Relaxed surfaces of Mg6Cu2In (Immm)

Miller indices refer to the conventional cell with roughly a = 8.3 Å, b = 8.8 Å, c = 9.8 Å. A slab's termination, or an adsorbate's site, needn't be the most stable one. Unless it was free, the lattice is the bulk crystal's, which may come from another functional.

A (010) slab (12 Cu, 6 In and 36 Mg atoms), relaxed in r2SCAN:
54
Lattice="8.2959 0 0 0 9.7199 0 0 0 26.8596" pbc="T T F"
Mg 4.148 3.255 7.541
Mg 4.148 6.465 7.541
Mg 2.55 0 7.589
Mg 5.746 0 7.589
In 0 4.86 8.628
In 0 0 9.092
Cu 4.148 1.272 9.115
Cu 2.725 4.86 9.075
Cu 5.571 4.86 9.075
Cu 4.148 8.448 9.115
Mg 1.625 2.476 9.167
Mg 6.671 2.476 9.167
Mg 1.625 7.243 9.167
Mg 6.671 7.243 9.167
Mg 4.148 3.271 10.779
Mg 4.148 6.449 10.779
Mg 2.586 0 10.912
Mg 5.709 0 10.912
Mg 1.523 4.86 11.552
Mg 6.773 4.86 11.552
Mg 0 1.639 11.767
Mg 0 8.081 11.767
Cu 1.364 0 13.43
In 4.148 0 13.43
Cu 6.932 0 13.43
Mg 2.449 2.422 13.43
Mg 5.847 2.422 13.43
Cu 0 3.658 13.43
In 4.148 4.86 13.43
Cu 0 6.062 13.43
Mg 2.449 7.298 13.43
Mg 5.847 7.298 13.43
Mg 0 1.639 15.092
Mg 0 8.081 15.092
Mg 1.523 4.86 15.307
Mg 6.773 4.86 15.307
Mg 2.586 0 15.947
Mg 5.709 0 15.947
Mg 4.148 3.271 16.08
Mg 4.148 6.449 16.08
Cu 4.148 1.272 17.745
Mg 1.625 2.476 17.693
Mg 6.671 2.476 17.693
Mg 1.625 7.243 17.693
Mg 6.671 7.243 17.693
Cu 4.148 8.448 17.745
In 0 0 17.768
Cu 2.725 4.86 17.784
Cu 5.571 4.86 17.784
In 0 4.86 18.231
Mg 2.55 0 19.271
Mg 5.746 0 19.271
Mg 4.148 3.255 19.318
Mg 4.148 6.465 19.318

A (010) slab with In6Mg2 beyond the crystal's formula (8 Cu, 10 In and 26 Mg atoms), relaxed in r2SCAN:
44
Lattice="8.2959 0 0 0 9.7199 0 0 0 24.1381" pbc="T T F"
In 0.003 8.478 7.09
Mg 0.155 1.89 7.261
In 1.54 4.726 7.428
Mg 6.895 4.909 7.52
In 2.583 0.158 7.962
Mg 5.789 0.185 8.023
Mg 4.11 6.429 8.087
Mg 4.128 3.299 8.186
Mg 1.656 7.365 9.602
Mg 6.606 7.376 9.673
Cu 4.149 8.514 9.671
Cu 4.163 1.265 9.809
Mg 6.61 2.523 9.903
Cu 5.484 4.962 9.877
In 8.277 0.066 10.036
Mg 1.7 2.515 9.976
Cu 2.807 4.959 9.97
In 0.017 4.963 10.092
Mg 4.171 3.229 11.554
Mg 4.139 6.681 11.595
Mg 2.584 9.695 11.596
Mg 5.699 9.709 11.607
Mg 1.564 4.885 12.542
Mg 6.745 4.87 12.531
Mg 0.009 7.899 12.543
Mg 8.273 1.631 12.584
In 4.131 9.617 14.046
In 4.167 4.794 14.102
Mg 2.448 2.345 14.162
Mg 5.834 2.337 14.236
Cu 1.341 9.621 14.169
Cu 8.281 3.595 14.329
Cu 6.96 9.618 14.261
Cu -0.001 6.065 14.467
Mg 2.492 7.214 14.536
Mg 5.838 7.204 14.465
Mg 0.02 1.561 15.952
Mg 6.655 4.675 16.115
Mg 0.038 8.15 16.051
In 1.565 4.702 16.176
Mg 5.549 9.671 16.618
In 2.608 0.134 16.71
Mg 3.993 2.97 16.877
In 4.145 6.101 17.048

A (010) slab with Mg2 beyond the crystal's formula (24 Cu, 12 In and 74 Mg atoms), relaxed in r2SCAN:
110
Lattice="9.7199 0 0 0 16.5919 0 0 0 28.5405" pbc="T T F"
Mg 7.509 0 7.702
Mg 9.463 2.514 8.348
Mg 3.204 4.164 8.335
Mg 3.204 12.428 8.335
Mg 9.463 14.078 8.348
Mg 6.448 4.049 8.378
Mg 9.637 5.719 8.399
Mg 9.637 10.873 8.399
Mg 6.448 12.543 8.378
In 4.852 0 9.322
In 4.805 8.296 9.468
Mg 2.413 1.616 9.903
Cu 4.762 2.763 9.936
Cu 1.188 4.088 9.872
Cu 4.804 5.556 9.884
Mg 2.415 6.662 9.944
In 9.664 8.296 9.912
Mg 2.415 9.93 9.944
Cu 4.804 11.036 9.884
Cu 1.188 12.504 9.872
Cu 4.762 13.829 9.936
Mg 2.413 14.976 9.903
In 9.671 0 9.978
Cu 8.395 4.165 10.029
Mg 7.188 6.663 10.017
Mg 7.188 9.929 10.017
Cu 8.395 12.427 10.029
Mg 7.156 1.667 10.265
Mg 7.156 14.925 10.265
Mg 3.143 4.154 11.618
Mg 6.339 4.193 11.623
Mg 3.143 12.438 11.618
Mg 6.339 12.399 11.623
Mg 0.015 5.707 11.746
Mg 0.015 10.885 11.746
Mg 0.033 2.593 11.764
Mg 0.033 13.998 11.764
Mg 4.766 1.519 12.371
Mg 4.786 6.775 12.386
Mg 4.786 9.817 12.386
Mg 4.766 15.073 12.371
Mg 1.667 0 12.628
Mg 1.662 8.296 12.612
Mg 8.092 8.296 12.593
Mg 8.156 0 12.673
Cu 6.057 0 14.215
Mg 7.293 2.455 14.192
Mg 7.288 5.843 14.203
Cu 6.058 8.296 14.232
Mg 7.288 10.749 14.203
Mg 7.293 14.137 14.192
Cu 3.662 0 14.309
Cu 0.017 1.381 14.29
Mg 2.431 2.453 14.338
In 0 4.148 14.27
In 4.86 4.148 14.27
Mg 2.427 5.841 14.349
Cu 9.703 6.915 14.25
Cu 3.663 8.296 14.326
Cu 9.703 9.677 14.25
Mg 2.427 10.75 14.349
In 0 12.444 14.27
In 4.86 12.444 14.27
Mg 2.431 14.139 14.338
Cu 0.017 15.21 14.29
Mg 1.628 0 15.948
Mg 8.058 0 15.929
Mg 1.564 8.296 15.867
Mg 8.053 8.296 15.913
Mg 4.934 1.521 16.154
Mg 4.954 6.777 16.17
Mg 4.954 9.815 16.17
Mg 4.934 15.071 16.154
Mg 9.705 2.589 16.795
Mg 9.687 5.703 16.776
Mg 9.687 10.889 16.776
Mg 9.705 14.002 16.795
Mg 3.381 4.103 16.918
Mg 6.577 4.142 16.923
Mg 3.381 12.489 16.918
Mg 6.577 12.45 16.923
Mg 2.564 6.629 18.276
Mg 2.564 9.963 18.276
Mg 2.532 1.633 18.524
Cu 1.325 4.131 18.512
Cu 1.325 12.461 18.512
Mg 2.532 14.959 18.524
In 0.056 0 18.629
Mg 7.305 1.634 18.596
Cu 4.958 5.533 18.605
Mg 7.307 6.68 18.638
In 0.049 8.296 18.563
Mg 7.307 9.912 18.638
Cu 4.958 11.059 18.605
Mg 7.305 14.957 18.596
Cu 4.915 2.74 18.657
Cu 8.532 4.208 18.668
Cu 8.532 12.384 18.668
Cu 4.915 13.852 18.657
In 4.915 0 19.073
In 4.868 8.296 19.218
Mg 0.083 2.577 20.141
Mg 0.083 14.015 20.141
Mg 6.516 4.132 20.205
Mg 3.272 4.247 20.163
Mg 0.257 5.782 20.193
Mg 0.257 10.81 20.193
Mg 3.272 12.345 20.163
Mg 6.516 12.459 20.205
Mg 2.211 8.296 20.838

A (010) slab with Cu2InMg4 beyond the crystal's formula (24 Cu, 12 In and 70 Mg atoms), relaxed in r2SCAN:
106
Lattice="9.7199 0 0 0 16.5919 0 0 0 26.8596" pbc="T T F"
Mg 0 2.629 7.503
Mg 3.277 4.078 7.546
Mg 6.443 4.078 7.546
Mg 0 10.796 7.593
Mg 3.263 12.433 7.55
Mg 6.457 12.433 7.55
Mg 0 14.028 7.583
In 4.86 8.286 8.646
In 4.86 16.583 8.651
Cu 4.86 5.596 9.028
Mg 2.414 6.652 9.016
Mg 7.306 6.652 9.016
In 0 0.021 9.066
Mg 2.455 1.636 9.148
Mg 7.265 1.636 9.148
Cu 4.86 2.673 9.094
Cu 1.224 4.218 9.069
Cu 8.496 4.218 9.069
In 0 8.283 9.133
Cu 4.86 10.993 9.075
Cu 1.267 12.423 9.113
Cu 8.453 12.423 9.113
Cu 4.86 13.881 9.072
Mg 2.47 9.901 9.164
Mg 7.249 9.901 9.164
Mg 2.468 14.959 9.157
Mg 7.252 14.959 9.157
Mg 3.252 4.178 10.74
Mg 6.468 4.178 10.74
Mg 3.277 12.438 10.774
Mg 6.443 12.438 10.774
Mg 0 2.611 10.889
Mg 0 5.73 10.898
Mg 0 10.867 10.919
Mg 0 14.007 10.898
Mg 4.86 6.767 11.537
Mg 4.86 1.539 11.558
Mg 4.86 9.818 11.561
Mg 4.86 15.072 11.555
Mg 1.632 0.009 11.758
Mg 8.088 0.009 11.758
Mg 1.644 8.278 11.763
Mg 8.076 8.278 11.763
Cu 3.655 0.009 13.429
Cu 6.065 0.009 13.429
Cu 0 1.387 13.422
Mg 2.428 2.465 13.409
Mg 7.291 2.465 13.409
In 0 4.148 13.43
In 4.86 4.148 13.43
Cu 0 6.909 13.438
Cu 3.655 8.287 13.431
Cu 6.065 8.287 13.431
Cu 0 9.659 13.444
Mg 2.424 10.743 13.434
Mg 7.296 10.743 13.434
In 0 12.444 13.43
In 4.86 12.444 13.43
Mg 2.424 14.145 13.426
Mg 7.296 14.145 13.426
Cu 0 15.228 13.416
Mg 2.428 5.831 13.451
Mg 7.291 5.831 13.451
Mg 1.644 0.018 15.097
Mg 8.076 0.018 15.097
Mg 1.632 8.287 15.101
Mg 8.088 8.287 15.101
Mg 4.86 1.529 15.322
Mg 4.86 6.757 15.302
Mg 4.86 9.816 15.304
Mg 4.86 15.07 15.298
Mg 0 14.02 15.94
Mg 0 2.566 15.962
Mg 0 5.685 15.97
Mg 0 10.88 15.962
Mg 3.252 4.118 16.119
Mg 6.468 4.118 16.119
Mg 3.277 12.45 16.085
Mg 6.443 12.45 16.085
In 0 0.013 17.726
Mg 2.455 6.66 17.711
Mg 7.265 6.66 17.711
Mg 2.468 9.929 17.702
Mg 7.252 9.929 17.702
Cu 1.267 12.465 17.747
Cu 8.453 12.465 17.747
Mg 2.47 14.986 17.695
Mg 7.249 14.986 17.695
Mg 2.414 1.643 17.844
Mg 7.306 1.643 17.844
Cu 4.86 2.7 17.832
Cu 1.224 4.078 17.791
Cu 8.496 4.078 17.791
Cu 4.86 5.623 17.765
In 0 8.275 17.794
Cu 4.86 11.006 17.787
Cu 4.86 13.895 17.785
In 4.86 0.01 18.214
In 4.86 8.305 18.209
Mg 3.277 4.218 19.313
Mg 6.443 4.218 19.313
Mg 0 10.86 19.276
Mg 3.263 12.455 19.309
Mg 6.457 12.455 19.309
Mg 0 14.091 19.267
Mg 0 5.667 19.356

A (010) slab with Mg8 beyond the crystal's formula (8 Cu, 4 In and 32 Mg atoms), relaxed in r2SCAN:
44
Lattice="8.2959 0 0 0 9.7199 0 0 0 24.1381" pbc="T T F"
Mg 0 1.799 7.227
Mg 0 7.921 7.227
Mg 1.505 4.86 7.452
Mg 6.791 4.86 7.452
Mg 2.53 0 8.087
Mg 5.766 0 8.087
Mg 4.148 3.261 8.151
Mg 4.148 6.459 8.151
Cu 4.148 1.219 9.791
Cu 4.148 8.501 9.791
In 0 0 9.932
Mg 1.701 2.447 9.859
Mg 6.595 2.447 9.859
Cu 2.82 4.86 9.908
Cu 5.476 4.86 9.908
Mg 1.701 7.273 9.859
Mg 6.595 7.273 9.859
In 0 4.86 9.991
Mg 4.148 3.164 11.578
Mg 4.148 6.556 11.578
Mg 2.592 0 11.659
Mg 5.704 0 11.659
Mg 1.556 4.86 12.48
Mg 6.74 4.86 12.48
Mg 0 1.696 12.56
Mg 0 8.024 12.56
In 4.148 0 14.147
Cu 1.328 0 14.23
Cu 6.968 0 14.23
In 4.148 4.86 14.206
Mg 2.447 2.413 14.279
Mg 5.849 2.413 14.279
Cu 0 3.641 14.347
Cu 0 6.079 14.347
Mg 2.447 7.307 14.279
Mg 5.849 7.307 14.279
Mg 0 1.599 15.987
Mg 0 8.121 15.987
Mg 1.618 4.86 16.051
Mg 6.678 4.86 16.051
Mg 2.643 0 16.686
Mg 5.653 0 16.686
Mg 4.148 3.061 16.911
Mg 4.148 6.659 16.911

A (010) slab with Cu2In7 beyond the crystal's formula (12 Cu, 12 In and 30 Mg atoms), relaxed in r2SCAN:
54
Lattice="8.2959 0 0 0 9.7199 0 0 0 26.8596" pbc="T T F"
In 2.508 0.157 7.252
In 5.788 0.157 7.252
Mg 4.148 3.313 7.531
In 4.148 6.399 7.514
In 0 4.894 8.73
Mg 1.648 7.334 8.976
Mg 6.648 7.334 8.976
Cu 4.148 8.521 8.999
In 0 0.028 9.095
Cu 4.148 1.29 9.113
Cu 2.652 4.887 9.115
Cu 5.644 4.887 9.115
Mg 1.64 2.472 9.16
Mg 6.656 2.472 9.16
Mg 4.148 3.302 10.756
Mg 4.148 6.553 10.755
Mg 2.592 9.702 10.886
Mg 5.704 9.702 10.886
Mg 1.537 4.887 11.586
Mg 6.759 4.887 11.586
Mg 0 8.055 11.737
Mg 0 1.624 11.772
Cu 1.363 0 13.43
In 4.148 0 13.43
Cu 6.933 0 13.43
Mg 2.45 2.421 13.4
Mg 5.845 2.421 13.4
Cu 0 3.65 13.418
In 4.148 4.86 13.43
Cu 0 6.07 13.441
Mg 2.45 7.299 13.46
Mg 5.845 7.299 13.46
Mg 0 1.665 15.123
Mg 0 8.096 15.087
Mg 1.537 4.833 15.273
Mg 6.759 4.833 15.273
Mg 2.592 0.018 15.973
Mg 5.704 0.018 15.973
Mg 4.148 3.166 16.104
Mg 4.148 6.418 16.104
Cu 2.652 4.832 17.744
Cu 5.644 4.832 17.744
Mg 1.64 7.248 17.7
Mg 6.656 7.248 17.7
Cu 4.148 8.43 17.747
In 0 9.692 17.764
Cu 4.148 1.198 17.861
Mg 1.648 2.386 17.884
Mg 6.648 2.386 17.884
In 0 4.826 18.129
In 4.148 3.321 19.346
Mg 4.148 6.407 19.329
In 2.508 9.563 19.608
In 5.788 9.563 19.608

A (010) slab with Cu4Mg12 beyond the crystal's formula (24 Cu, 10 In and 72 Mg atoms), relaxed in r2SCAN:
106
Lattice="9.7199 0 0 0 16.5919 0 0 0 26.8596" pbc="T T F"
Mg 3.256 4.069 7.51
Mg 6.464 4.069 7.51
Mg 3.256 12.523 7.51
Mg 6.464 12.523 7.51
Mg 0 2.509 7.589
Mg 0 5.739 7.589
Mg 0 10.853 7.589
Mg 0 14.082 7.589
In 4.86 0 8.718
In 0 8.296 8.981
Cu 4.86 2.663 9.118
Cu 1.274 4.124 9.101
Cu 8.446 4.124 9.101
Cu 4.86 5.266 9.142
Mg 2.616 6.638 9.128
Mg 7.103 6.638 9.128
Mg 2.616 9.954 9.128
Mg 7.103 9.954 9.128
Cu 4.86 11.326 9.142
Cu 1.274 12.468 9.101
Cu 8.446 12.468 9.101
Cu 4.86 13.929 9.118
In 0 0 9.162
Mg 2.466 1.608 9.191
Mg 7.254 1.608 9.191
Mg 2.466 14.983 9.191
Mg 7.254 14.983 9.191
Mg 3.221 4.08 10.83
Mg 6.499 4.08 10.83
Mg 3.221 12.512 10.83
Mg 6.499 12.512 10.83
Mg 0 2.57 10.939
Mg 0 5.706 10.86
Mg 0 10.886 10.86
Mg 0 14.022 10.939
Mg 4.86 6.76 11.407
Mg 4.86 9.832 11.407
Mg 4.86 1.51 11.632
Mg 4.86 15.082 11.632
Mg 1.639 8.296 11.652
Mg 8.081 8.296 11.652
Mg 1.665 0 11.835
Mg 8.054 0 11.835
Cu 3.667 8.296 13.302
Cu 6.053 8.296 13.302
In 0 4.148 13.43
In 4.86 4.148 13.43
Mg 2.424 5.859 13.359
Mg 7.296 5.859 13.359
Cu 0 6.945 13.357
Cu 0 9.647 13.357
Mg 2.424 10.733 13.359
Mg 7.296 10.733 13.359
In 0 12.444 13.43
In 4.86 12.444 13.43
Cu 0 1.351 13.503
Mg 2.424 2.437 13.501
Mg 7.296 2.437 13.501
Mg 2.424 14.155 13.501
Mg 7.296 14.155 13.501
Cu 0 15.241 13.503
Cu 3.667 0 13.558
Cu 6.053 0 13.558
Mg 1.665 8.296 15.025
Mg 8.054 8.296 15.025
Mg 1.639 0 15.208
Mg 8.081 0 15.208
Mg 4.86 6.786 15.227
Mg 4.86 9.806 15.227
Mg 4.86 1.536 15.452
Mg 4.86 15.056 15.452
Mg 0 5.726 15.921
Mg 0 10.866 15.921
Mg 0 2.59 16
Mg 3.221 4.216 16.03
Mg 6.499 4.216 16.03
Mg 3.221 12.376 16.03
Mg 6.499 12.376 16.03
Mg 0 14.002 16
Mg 2.616 1.658 17.732
Mg 7.103 1.658 17.732
Cu 4.86 3.03 17.718
Cu 4.86 5.633 17.741
Mg 2.466 6.687 17.669
Mg 7.254 6.687 17.669
In 0 8.296 17.697
Mg 2.466 9.904 17.669
Mg 7.254 9.904 17.669
Cu 4.86 10.959 17.741
Cu 4.86 13.561 17.718
Mg 2.616 14.934 17.732
Mg 7.103 14.934 17.732
Cu 1.274 4.172 17.758
Cu 8.446 4.172 17.758
Cu 1.274 12.42 17.758
Cu 8.446 12.42 17.758
In 0 0 17.879
In 4.86 8.296 18.142
Mg 0 2.557 19.27
Mg 3.256 4.227 19.349
Mg 6.464 4.227 19.349
Mg 0 5.787 19.27
Mg 0 10.805 19.27
Mg 3.256 12.365 19.349
Mg 6.464 12.365 19.349
Mg 0 14.035 19.27

A (010) slab with Cu4In10Mg4 beyond the crystal's formula (12 Cu, 14 In and 28 Mg atoms), relaxed in r2SCAN:
54
Lattice="8.2959 0 0 0 9.7199 0 0 0 26.8596" pbc="T T F"
In 2.496 0 7.176
In 5.8 0 7.176
In 4.148 3.324 7.504
In 4.148 6.395 7.504
In 0 4.86 8.809
Cu 4.148 1.226 9.033
Cu 4.148 8.494 9.033
In 0 0 9.073
Mg 1.647 2.431 9.059
Mg 6.648 2.431 9.059
Mg 1.647 7.288 9.059
Mg 6.648 7.288 9.059
Cu 2.65 4.86 9.156
Cu 5.646 4.86 9.156
Mg 4.148 3.21 10.77
Mg 4.148 6.51 10.77
Mg 2.585 0 10.879
Mg 5.711 0 10.879
Mg 1.54 4.86 11.609
Mg 6.756 4.86 11.609
Mg 0 1.652 11.749
Mg 0 8.068 11.749
Cu 1.349 0 13.43
In 4.148 0 13.43
Cu 6.947 0 13.43
Mg 2.444 2.417 13.43
Mg 5.852 2.417 13.43
Cu 0 3.648 13.43
In 4.148 4.86 13.43
Cu 0 6.072 13.43
Mg 2.444 7.303 13.43
Mg 5.852 7.303 13.43
Mg 0 1.652 15.111
Mg 0 8.068 15.111
Mg 1.54 4.86 15.251
Mg 6.756 4.86 15.251
Mg 2.585 0 15.981
Mg 5.711 0 15.981
Mg 4.148 3.21 16.09
Mg 4.148 6.51 16.09
Cu 2.65 4.86 17.704
Cu 5.646 4.86 17.704
In 0 0 17.787
Cu 4.148 1.226 17.827
Mg 1.647 2.431 17.801
Mg 6.648 2.431 17.801
Mg 1.647 7.288 17.801
Mg 6.648 7.288 17.801
Cu 4.148 8.494 17.827
In 0 4.86 18.051
In 4.148 3.324 19.355
In 4.148 6.395 19.355
In 2.496 0 19.683
In 5.8 0 19.683

A (010) slab with In2Mg28 beyond the crystal's formula (12 Cu, 8 In and 64 Mg atoms), relaxed in r2SCAN:
84
Lattice="9.7199 0 0 0 16.5919 0 0 0 24.1381" pbc="T T F"
Mg 1.87 0.009 7.235
Mg 7.85 0.009 7.235
Mg 1.689 8.281 7.174
Mg 8.031 8.281 7.174
Mg 4.86 1.476 7.441
Mg 4.86 6.815 7.467
Mg 4.86 9.776 7.488
Mg 4.86 15.074 7.454
Mg 3.254 4.119 7.982
Mg 6.466 4.119 7.982
Mg 0 10.82 8.045
Mg 0 2.498 8.081
Mg 0 5.766 8.054
Mg 0 14.099 8.079
Mg 3.279 12.453 8.159
Mg 6.441 12.453 8.159
Cu 1.283 4.134 9.701
Cu 8.437 4.134 9.701
Mg 2.546 6.55 9.743
Mg 7.173 6.55 9.743
Mg 2.441 9.993 9.767
Mg 7.279 9.993 9.767
Cu 1.22 12.452 9.756
Cu 8.5 12.452 9.756
In 0 0.017 9.914
Mg 2.556 1.74 9.855
Mg 7.164 1.74 9.855
Cu 4.86 11.107 9.924
Cu 4.86 13.764 9.93
Mg 2.447 14.893 9.871
Mg 7.273 14.893 9.871
In 0 8.279 10.031
In 4.86 16.552 10.03
In 4.86 8.322 10.133
Mg 0 5.684 11.517
Mg 0 2.564 11.551
Mg 0 10.903 11.618
Mg 3.145 12.411 11.58
Mg 6.575 12.411 11.58
Mg 0 14.022 11.631
Mg 2.901 4.195 11.747
Mg 6.819 4.195 11.747
Mg 1.959 8.249 12.391
Mg 7.761 8.249 12.391
Mg 4.86 1.541 12.52
Mg 4.86 15.013 12.507
Mg 1.715 0.033 12.558
Mg 8.005 0.033 12.558
Mg 4.86 6.76 12.621
Mg 4.86 9.88 12.587
In 0 4.122 14.005
In 4.86 4.165 14.107
In 0 12.484 14.108
Cu 0 1.337 14.214
In 4.86 12.427 14.224
Cu 0 15.272 14.208
Mg 2.304 10.704 14.283
Mg 7.416 10.704 14.283
Mg 2.413 14.143 14.267
Mg 7.307 14.143 14.267
Mg 2.419 2.451 14.371
Mg 7.301 2.451 14.371
Mg 2.314 5.894 14.395
Mg 7.406 5.894 14.395
Cu 3.577 8.31 14.437
Cu 6.143 8.31 14.437
Cu 3.64 16.584 14.383
Cu 6.08 16.584 14.383
Mg 1.581 16.582 15.979
Mg 8.139 16.582 15.979
Mg 4.86 1.624 16.093
Mg 4.86 6.678 16.084
Mg 4.86 9.946 16.057
Mg 4.86 14.937 16.059
Mg 1.606 8.325 16.156
Mg 8.114 8.325 16.156
Mg 0 2.667 16.65
Mg 0 5.629 16.671
Mg 0 10.968 16.697
Mg 0 13.962 16.684
Mg 2.99 12.435 16.903
Mg 6.73 12.435 16.903
Mg 3.171 4.163 16.964
Mg 6.548 4.163 16.964

A (010) slab with In4Mg16 beyond the crystal's formula (8 Cu, 8 In and 40 Mg atoms), relaxed in r2SCAN:
56
Lattice="8.2959 0 0 0 9.7199 0 0 0 27.5474" pbc="T T F"
In 4.148 0 6.952
Mg 2.57 2.342 7.327
Mg 5.726 2.342 7.327
In 4.148 4.86 7.287
Mg 2.57 7.378 7.327
Mg 5.726 7.378 7.327
Mg 0 2.02 8.992
Mg 1.632 4.86 8.97
Mg 6.664 4.86 8.97
Mg 0 7.7 8.992
Mg 2.609 0 9.673
Mg 5.686 0 9.673
Mg 4.148 3.195 9.937
Mg 4.148 6.525 9.937
In 0 4.86 11.396
In 0 0 11.46
Cu 4.148 1.194 11.616
Mg 1.719 2.429 11.639
Mg 6.577 2.429 11.639
Cu 2.794 4.86 11.607
Cu 5.502 4.86 11.607
Mg 1.719 7.291 11.639
Mg 6.577 7.291 11.639
Cu 4.148 8.526 11.616
Mg 4.148 3.231 13.295
Mg 4.148 6.489 13.295
Mg 2.609 0 13.485
Mg 5.687 0 13.485
Mg 1.539 4.86 14.062
Mg 6.757 4.86 14.062
Mg 0 1.629 14.252
Mg 0 8.09 14.252
Cu 1.354 0 15.941
Cu 6.942 0 15.941
Mg 2.429 2.431 15.908
Mg 5.867 2.431 15.908
Cu 0 3.666 15.931
Cu 0 6.054 15.931
Mg 2.429 7.289 15.908
Mg 5.867 7.289 15.908
In 4.148 4.86 16.088
In 4.148 0 16.151
Mg 0 1.665 17.61
Mg 0 8.055 17.61
Mg 1.539 4.86 17.875
Mg 6.757 4.86 17.875
Mg 2.516 0 18.577
Mg 5.78 0 18.577
Mg 4.148 2.84 18.555
Mg 4.148 6.88 18.555
Mg 1.578 2.518 20.22
Mg 6.718 2.518 20.22
Mg 1.578 7.202 20.22
Mg 6.718 7.202 20.22
In 0 0 20.26
In 0 4.86 20.596
